Relaxed surfaces of FK2 (P-3m1)

Miller indices refer to the conventional cell with roughly a = 3.9 Å, c = 7.2 Å. A slab's termination, or an adsorbate's site, needn't be the most stable one. Unless it was free, the lattice is the bulk crystal's, which may come from another functional.

A (01-11) slab (5 F and 10 K atoms), relaxed in r2SCAN:
15
Lattice="3.9851 0 0 -1.9926 7.8945 0 0 0 28.7396" pbc="T T F"
K 0 6.188 7.739
F 0 0.02 8.415
K 1.993 1.793 8.413
K 1.993 7.583 10.967
F 1.993 1.534 11.309
K 0 3.332 11.6
K 1.993 1.204 14.004
F 0 3.018 14.37
K 1.993 4.831 14.735
K 0 2.703 17.139
F 1.993 4.501 17.431
K 0 6.346 17.773
K 1.993 4.242 20.327
F 0 6.015 20.324
K 1.993 7.742 21

A (0001) slab (2 F and 4 K atoms), relaxed in r2SCAN:
6
Lattice="3.9851 0 0 -1.9926 3.4512 0 0 0 25.6464" pbc="T T F"
K 1.993 1.15 7.746
F 0 0 9.222
K 0 2.301 10.749
K 1.993 1.15 14.897
F 0 0 16.425
K 0 2.301 17.9

A (01-13) slab (8 F and 16 K atoms), relaxed in r2SCAN:
24
Lattice="3.9851 0 0 -1.9926 12.5543 0 0 0 30.3846" pbc="T T F"
K 1.993 1.588 7.733
F 0 0.046 8.559
K 0 10.747 8.82
K 0 4.648 9.623
F 1.993 2.911 10.304
K 0 1.094 10.93
K 1.993 7.508 11.665
F 0 5.721 12.213
K 1.993 3.934 12.803
K 0 10.335 13.64
F 1.993 8.539 14.198
K 0 6.741 14.773
K 0 0.628 15.611
F 0 11.385 16.187
K 1.993 9.589 16.744
K 1.993 3.435 17.582
F 0 1.648 18.172
K 0 12.416 18.72
K 0 6.275 19.455
F 1.993 4.459 20.08
K 0 2.722 20.762
K 1.993 9.177 21.565
F 0 7.323 21.825
K 1.993 5.781 22.651

A (01-12) slab (6 F and 12 K atoms), relaxed in r2SCAN:
18
Lattice="3.9851 0 0 0 9.9023 0 0 0 28.3648" pbc="T T F"
K 1.993 1.791 7.726
K 1.993 8.106 8.068
F 0 0.096 8.178
K 0 4.284 10.217
F 1.993 2.444 10.462
K 0 0.555 10.736
K 1.993 6.682 12.725
F 0 4.825 12.926
K 1.993 2.966 13.144
K 0 9.063 15.221
F 1.993 7.203 15.439
K 0 5.346 15.64
K 1.993 1.571 17.629
F 0 9.584 17.902
K 1.993 7.745 18.148
F 1.993 2.03 20.187
K 0 3.923 20.296
K 0 0.336 20.639
